Relaxed structures from a DFT study of Bi on Si's site next to interstitial N in Si (Fd-3m)

They can include metastable forms, forms that only their symmetry keeps from distorting, and reference structures, such as a clean host or a free molecule. Many lattices were held, and may come from another functional. Learned potentials proposed many of the starting structures, and made any amorphous part.

A supercell with the defect (1 Bi, 1 N and 215 Si atoms, charge +1, net moment 1 μB), relaxed in r2SCAN:
217
Lattice="16.3327 0 0 0 0 16.3327 0 -16.3327 0" pbc="T T T"
Si 0.682 -15.645 0.691
Si 6.147 -15.645 0.685
Si 11.556 -15.648 0.685
Si 3.415 -12.911 0.693
Si 8.845 -12.926 0.671
Si 14.284 -12.92 0.684
Si 0.679 -10.191 0.689
Si 6.126 -10.207 0.68
Si 11.565 -10.205 0.673
Si 3.401 -7.486 0.683
Si 8.844 -7.489 0.682
Si 14.283 -7.509 0.689
Si 0.678 -4.776 0.698
Si 6.124 -4.765 0.683
Si 11.548 -4.779 0.699
Si 3.413 -2.044 0.696
Si 8.827 -2.042 0.689
Si 14.281 -2.047 0.695
Si 4.781 -14.284 2.034
Si 10.195 -14.283 2.037
Si 15.648 -14.278 2.037
Si 7.488 -11.567 2.038
Si 12.924 -11.555 2.038
Si 2.049 -11.547 2.031
Si 4.766 -8.845 2.039
Si 10.208 -8.847 2.041
Si 15.651 -8.839 2.049
Si 7.485 -6.126 2.041
Si 12.924 -6.142 2.04
Si 10.185 -3.408 2.034
Si 15.648 -3.407 2.046
Si 2.046 -0.676 2.041
Si 7.477 -0.679 2.047
Si 12.918 -0.676 2.039
Si 2.043 -6.131 2.052
Si 4.769 -3.407 2.051
Si 3.416 -15.645 3.385
Si 8.825 -15.644 3.39
Si 14.279 -15.639 3.388
Si 0.679 -12.899 3.373
Si 6.129 -12.925 3.405
Si 11.555 -12.916 3.388
Si 3.406 -10.206 3.4
Si 8.845 -10.206 3.401
Si 14.284 -10.188 3.393
Si 0.679 -7.486 3.411
Si 6.125 -7.485 3.4
Si 11.564 -7.491 3.41
Si 3.405 -4.768 3.405
Si 8.845 -4.768 3.403
Si 14.284 -4.778 3.39
Si 0.677 -2.036 3.394
Si 6.124 -2.042 3.409
Si 11.537 -2.04 3.375
Si 12.915 -14.274 4.737
Si 2.062 -14.247 4.704
Si 15.656 -11.533 4.729
Si 2.038 -3.397 4.75
Si 12.886 -3.422 4.706
Si 10.172 -0.68 4.728
Si 15.644 -0.668 4.738
Si 7.483 -14.287 4.768
Si 4.768 -11.563 4.761
Si 10.203 -11.564 4.764
Si 2.042 -8.857 4.758
Si 7.485 -8.844 4.761
Si 12.927 -8.845 4.771
Si 4.766 -6.126 4.763
Si 10.203 -6.128 4.766
Si 15.646 -6.125 4.766
Si 7.497 -3.401 4.758
Si 4.764 -0.674 4.761
Si 0.684 -15.58 6.037
Si 14.221 -2.044 6.032
Si 6.12 -15.65 6.129
Si 11.509 -15.63 6.056
Si 3.403 -12.922 6.117
Si 8.845 -12.924 6.128
Si 14.271 -12.87 6.056
Si 0.679 -10.207 6.127
Si 6.128 -10.205 6.124
Si 11.562 -10.206 6.129
Si 3.407 -7.505 6.108
Si 8.844 -7.489 6.126
Si 14.289 -7.483 6.133
Si 0.684 -4.757 6.111
Si 6.143 -4.766 6.108
Si 11.563 -4.764 6.122
Si 3.396 -2.043 6.11
Si 8.846 -2.04 6.126
Si 15.653 -14.198 7.373
Si 15.56 -3.418 7.393
Si 12.841 -0.682 7.369
Si 2.063 -0.586 7.396
Si 4.76 -14.282 7.484
Si 10.208 -14.289 7.48
Si 2.042 -11.572 7.487
Si 7.487 -11.566 7.485
Si 12.931 -11.567 7.48
Si 4.767 -8.851 7.487
Si 10.206 -8.846 7.487
Si 15.65 -8.847 7.489
Si 2.033 -6.155 7.454
Si 7.489 -6.126 7.487
Si 12.924 -6.121 7.489
Si 4.792 -3.391 7.453
Si 10.212 -3.401 7.487
Si 7.485 -0.677 7.485
Si 0.303 -1.659 8.473
Si 14.306 -15.668 8.572
Si 3.532 -4.893 8.723
Si 8.851 -15.651 8.844
Si 11.632 -12.992 8.843
Si 0.665 -12.931 8.839
Si 6.126 -12.926 8.846
Si 3.405 -10.212 8.846
Si 8.877 -10.239 8.847
Si 14.289 -10.212 8.848
Si 6.155 -7.516 8.846
Si 8.85 -4.766 8.846
Si 11.572 -2.025 8.837
Si 3.394 -15.637 8.854
Si 0.681 -7.49 8.853
Si 11.565 -7.487 8.85
Si 14.279 -4.753 8.855
Si 6.128 -2.042 8.851
N 15.485 -0.517 9.099
Bi 1.884 -3.254 10.113
Si 13.037 -14.398 10.174
Si 2.026 -14.289 10.212
Si 7.501 -14.278 10.201
Si 4.764 -11.571 10.211
Si 10.252 -11.612 10.195
Si 15.653 -11.571 10.208
Si 2.043 -8.854 10.208
Si 7.515 -8.875 10.207
Si 12.915 -8.863 10.206
Si 4.801 -6.163 10.22
Si 15.612 -6.157 10.206
Si 10.208 -6.125 10.212
Si 7.492 -3.403 10.207
Si 12.929 -3.386 10.212
Si 10.211 -0.68 10.205
Si 4.794 -0.642 10.201
Si 15.852 -0.879 10.746
Si 11.598 -15.673 11.557
Si 6.147 -15.627 11.57
Si 14.312 -12.961 11.557
Si 3.397 -12.929 11.572
Si 8.867 -12.934 11.563
Si 0.68 -10.211 11.57
Si 6.132 -10.214 11.568
Si 11.572 -10.23 11.568
Si 3.404 -7.497 11.569
Si 8.852 -7.494 11.57
Si 14.263 -7.51 11.574
Si 6.135 -4.765 11.568
Si 11.567 -4.759 11.572
Si 8.851 -2.042 11.568
Si 0.783 -15.58 11.75
Si 0.537 -4.878 11.71
Si 14.219 -2.143 11.75
Si 3.508 -1.901 11.701
Si 4.767 -14.286 12.933
Si 10.231 -14.301 12.914
Si 2.041 -11.566 12.936
Si 7.5 -11.573 12.923
Si 12.941 -11.594 12.915
Si 4.772 -8.851 12.93
Si 10.212 -8.86 12.926
Si 15.65 -8.852 12.928
Si 7.489 -6.132 12.932
Si 12.922 -6.13 12.936
Si 10.204 -3.403 12.936
Si 7.491 -0.679 12.926
Si 15.647 -14.254 13.003
Si 2.054 -6.151 12.958
Si 4.786 -3.415 12.954
Si 12.89 -0.677 13.002
Si 15.61 -3.462 13.076
Si 2.098 -0.643 13.076
Si 8.859 -15.654 14.28
Si 14.287 -15.652 14.326
Si 0.689 -12.899 14.334
Si 6.134 -12.926 14.284
Si 11.572 -12.934 14.286
Si 3.407 -10.209 14.291
Si 8.848 -10.21 14.289
Si 14.291 -10.22 14.282
Si 0.675 -7.504 14.306
Si 6.126 -7.489 14.293
Si 11.563 -7.496 14.289
Si 3.4 -4.763 14.304
Si 8.847 -4.77 14.293
Si 0.686 -2.052 14.343
Si 11.537 -2.054 14.335
Si 6.14 -2.04 14.302
Si 3.455 -15.613 14.379
Si 14.249 -4.82 14.38
Si 7.497 -14.29 15.638
Si 4.773 -11.567 15.647
Si 10.211 -11.569 15.645
Si 12.93 -8.856 15.641
Si 2.048 -14.266 15.688
Si 12.92 -14.284 15.666
Si 15.648 -11.548 15.673
Si 2.047 -8.852 15.656
Si 7.489 -8.85 15.652
Si 15.653 -6.156 15.688
Si 4.766 -6.129 15.655
Si 10.205 -6.134 15.651
Si 2.05 -3.414 15.684
Si 7.489 -3.408 15.655
Si 12.903 -3.413 15.691
Si 4.794 -0.685 15.686
Si 10.186 -0.679 15.672
Si 15.648 -0.681 15.679

A supercell with the defect (1 Bi, 1 N and 63 Si atoms, charge +1, net moment 1 μB), relaxed in r2SCAN:
65
Lattice="10.8884 0 0 0 0 10.8885 0 -10.8885 0" pbc="T T T"
Si 0.716 -10.205 0.665
Si 3.399 -7.534 0.662
Si 8.848 -7.491 0.675
Si 0.689 -4.765 0.675
Si 6.217 -10.133 0.844
Si 5.979 -4.874 0.817
Si 8.936 -1.908 0.778
Si 3.324 -2.137 0.853
Si 10.227 -8.848 2.02
Si 2.045 -6.15 2.015
Si 10.209 -3.413 2.041
Si 4.75 -8.807 2.098
Si 7.501 -6.134 2.053
Si 1.997 -0.669 2.099
Si 4.721 -3.45 2.167
Si 7.529 -0.651 2.151
Si 3.386 -10.197 3.423
Si 8.887 -10.179 3.436
Si 0.671 -7.478 3.388
Si 6.124 -7.452 3.427
Si 3.364 -4.823 3.44
Si 8.837 -4.754 3.409
Si 0.636 -2.052 3.417
Si 6.121 -2.044 3.439
Si 7.511 -8.807 4.731
Si 1.999 -3.43 4.724
Si 2.025 -8.823 4.759
Si 4.767 -6.105 4.783
Si 10.206 -6.116 4.756
Si 7.484 -3.402 4.78
Si 4.756 -0.665 4.765
Si 10.186 -0.684 4.773
Si 3.332 -2.052 6.044
Si 0.627 -10.185 6.086
Si 6.132 -10.138 6.061
Si 8.849 -7.48 6.116
Si 3.379 -7.438 6.098
Si 0.674 -4.762 6.122
Si 6.124 -4.753 6.141
Si 8.833 -2.046 6.138
Si 4.772 -8.756 7.395
Si 4.673 -3.405 7.406
Si 1.961 -0.685 7.378
Si 7.518 -0.583 7.414
Si 10.207 -8.831 7.484
Si 2.036 -6.11 7.49
Si 7.484 -6.149 7.47
Si 10.232 -3.385 7.473
Si 5.763 -1.654 8.484
Si 3.424 -10.232 8.578
Si 8.997 -4.911 8.735
Si 0.756 -7.556 8.848
Si 0.688 -2.023 8.845
Si 8.844 -10.184 8.854
Si 6.112 -7.483 8.851
Si 3.392 -4.749 8.857
N 4.594 -0.527 9.096
Bi 7.332 -3.278 10.096
Si 2.152 -8.963 10.161
Si 7.475 -8.843 10.209
Si 10.278 -6.19 10.214
Si 4.728 -6.148 10.204
Si 2.043 -3.385 10.211
Si 10.234 -0.642 10.191
Si 4.964 -0.891 10.737

A supercell with the defect (1 Bi, 1 N and 63 Si atoms, charge +1, net moment 1 μB), relaxed in HSE06:
65
Lattice="10.8884 0 0 0 0 10.8885 0 -10.8885 0" pbc="T T T"
Si 0.716 -10.205 0.665
Si 3.397 -7.533 0.662
Si 8.848 -7.491 0.675
Si 0.688 -4.765 0.675
Si 6.221 -10.13 0.849
Si 5.979 -4.871 0.815
Si 8.931 -1.908 0.774
Si 3.324 -2.138 0.853
Si 10.228 -8.847 2.019
Si 2.045 -6.149 2.015
Si 10.206 -3.413 2.038
Si 4.75 -8.806 2.098
Si 7.501 -6.132 2.05
Si 1.998 -0.669 2.098
Si 4.719 -3.449 2.168
Si 7.53 -0.65 2.153
Si 3.387 -10.198 3.424
Si 8.89 -10.179 3.437
Si 0.67 -7.477 3.389
Si 6.124 -7.45 3.426
Si 3.364 -4.824 3.441
Si 8.836 -4.754 3.408
Si 0.635 -2.051 3.414
Si 6.12 -2.043 3.438
Si 7.511 -8.806 4.729
Si 1.996 -3.43 4.722
Si 2.025 -8.824 4.759
Si 4.766 -6.106 4.784
Si 10.205 -6.115 4.756
Si 7.483 -3.401 4.778
Si 4.756 -0.666 4.767
Si 10.189 -0.684 4.774
Si 3.329 -2.054 6.043
Si 0.629 -10.185 6.088
Si 6.132 -10.138 6.06
Si 8.847 -7.48 6.116
Si 3.379 -7.439 6.099
Si 0.671 -4.761 6.123
Si 6.124 -4.753 6.14
Si 8.834 -2.047 6.136
Si 4.772 -8.758 7.396
Si 4.67 -3.407 7.403
Si 1.964 -0.686 7.381
Si 7.522 -0.581 7.41
Si 10.206 -8.83 7.484
Si 2.035 -6.11 7.489
Si 7.483 -6.148 7.47
Si 10.23 -3.385 7.475
Si 5.763 -1.654 8.471
Si 3.433 -10.241 8.582
Si 8.989 -4.905 8.741
Si 0.756 -7.557 8.848
Si 0.686 -2.024 8.846
Si 8.845 -10.183 8.856
Si 6.111 -7.483 8.851
Si 3.39 -4.75 8.858
N 4.607 -0.53 9.104
Bi 7.324 -3.271 10.098
Si 2.153 -8.965 10.16
Si 7.475 -8.841 10.209
Si 10.278 -6.19 10.214
Si 4.727 -6.147 10.203
Si 2.043 -3.385 10.211
Si 10.234 -0.642 10.191
Si 4.975 -0.896 10.742

A supercell with the defect (1 Bi, 1 N and 63 Si atoms, charge +1, net moment 1 μB), relaxed in PBEsol:
65
Lattice="10.8884 0 0 0 0 10.8885 0 -10.8885 0" pbc="T T T"
Si 0.715 -10.202 0.667
Si 3.396 -7.535 0.66
Si 8.848 -7.49 0.674
Si 0.69 -4.765 0.675
Si 6.225 -10.13 0.846
Si 5.974 -4.872 0.823
Si 8.925 -1.904 0.77
Si 3.32 -2.138 0.857
Si 10.225 -8.847 2.021
Si 2.046 -6.151 2.015
Si 7.506 -6.129 2.049
Si 10.2 -3.414 2.03
Si 4.744 -8.808 2.095
Si 1.996 -0.663 2.101
Si 4.715 -3.45 2.175
Si 7.529 -0.652 2.157
Si 3.388 -10.197 3.427
Si 8.893 -10.18 3.441
Si 0.669 -7.476 3.389
Si 6.126 -7.452 3.418
Si 3.363 -4.833 3.445
Si 8.837 -4.751 3.409
Si 0.632 -2.057 3.406
Si 6.117 -2.042 3.439
Si 7.512 -8.804 4.729
Si 1.993 -3.434 4.718
Si 2.024 -8.821 4.76
Si 4.772 -6.113 4.785
Si 10.205 -6.113 4.758
Si 7.482 -3.401 4.778
Si 4.758 -0.665 4.772
Si 10.191 -0.689 4.773
Si 3.325 -2.053 6.038
Si 0.627 -10.184 6.086
Si 6.134 -10.136 6.064
Si 8.846 -7.476 6.117
Si 3.377 -7.438 6.102
Si 0.67 -4.759 6.127
Si 6.126 -4.756 6.139
Si 8.836 -2.05 6.136
Si 4.774 -8.755 7.4
Si 4.665 -3.412 7.395
Si 1.96 -0.686 7.379
Si 7.538 -0.575 7.408
Si 10.207 -8.825 7.483
Si 2.035 -6.106 7.493
Si 7.482 -6.147 7.476
Si 10.228 -3.382 7.48
Si 5.763 -1.648 8.444
Si 3.426 -10.236 8.584
Si 8.999 -4.914 8.741
Si 0.762 -7.56 8.847
Si 0.688 -2.021 8.847
Si 8.851 -10.177 8.859
Si 6.109 -7.479 8.854
Si 3.393 -4.748 8.862
N 4.601 -0.535 9.103
Bi 7.303 -3.261 10.085
Si 2.153 -8.968 10.16
Si 7.475 -8.838 10.207
Si 10.285 -6.194 10.216
Si 4.727 -6.147 10.207
Si 2.042 -3.383 10.213
Si 10.235 -0.64 10.191
Si 4.999 -0.924 10.746

A supercell with the defect (1 Bi, 1 N and 63 Si atoms, charge +1, net moment 1 μB), relaxed in RPBE:
65
Lattice="10.8884 0 0 0 0 10.8885 0 -10.8885 0" pbc="T T T"
Si 0.716 -10.202 0.666
Si 3.397 -7.535 0.661
Si 8.848 -7.491 0.673
Si 0.69 -4.765 0.674
Si 6.224 -10.133 0.848
Si 5.973 -4.877 0.825
Si 8.935 -1.904 0.778
Si 3.322 -2.139 0.856
Si 10.226 -8.847 2.019
Si 2.045 -6.151 2.014
Si 10.207 -3.416 2.036
Si 4.747 -8.81 2.095
Si 7.505 -6.133 2.051
Si 1.998 -0.665 2.099
Si 4.717 -3.451 2.174
Si 7.531 -0.652 2.158
Si 3.388 -10.197 3.426
Si 8.892 -10.177 3.439
Si 0.669 -7.476 3.388
Si 6.125 -7.453 3.42
Si 3.362 -4.828 3.443
Si 8.838 -4.752 3.408
Si 0.636 -2.053 3.41
Si 6.119 -2.042 3.439
Si 7.511 -8.805 4.73
Si 1.995 -3.432 4.722
Si 2.024 -8.821 4.759
Si 4.77 -6.11 4.782
Si 10.205 -6.114 4.757
Si 7.483 -3.402 4.778
Si 4.757 -0.666 4.771
Si 10.189 -0.686 4.772
Si 3.329 -2.053 6.043
Si 0.626 -10.183 6.085
Si 6.133 -10.137 6.063
Si 8.847 -7.478 6.116
Si 3.377 -7.436 6.098
Si 0.671 -4.76 6.125
Si 6.127 -4.756 6.138
Si 8.836 -2.048 6.135
Si 4.773 -8.753 7.397
Si 4.67 -3.412 7.4
Si 1.958 -0.685 7.378
Si 7.532 -0.578 7.409
Si 10.206 -8.827 7.484
Si 2.034 -6.107 7.492
Si 7.482 -6.15 7.473
Si 10.23 -3.383 7.477
Si 5.761 -1.649 8.459
Si 3.415 -10.224 8.58
Si 9 -4.916 8.735
Si 0.757 -7.555 8.848
Si 0.688 -2.022 8.847
Si 8.849 -10.18 8.857
Si 6.11 -7.481 8.854
Si 3.393 -4.749 8.86
N 4.593 -0.526 9.102
Bi 7.314 -3.267 10.09
Si 2.148 -8.961 10.16
Si 7.474 -8.841 10.208
Si 10.281 -6.191 10.215
Si 4.726 -6.148 10.205
Si 2.043 -3.384 10.212
Si 10.235 -0.641 10.192
Si 4.996 -0.922 10.745
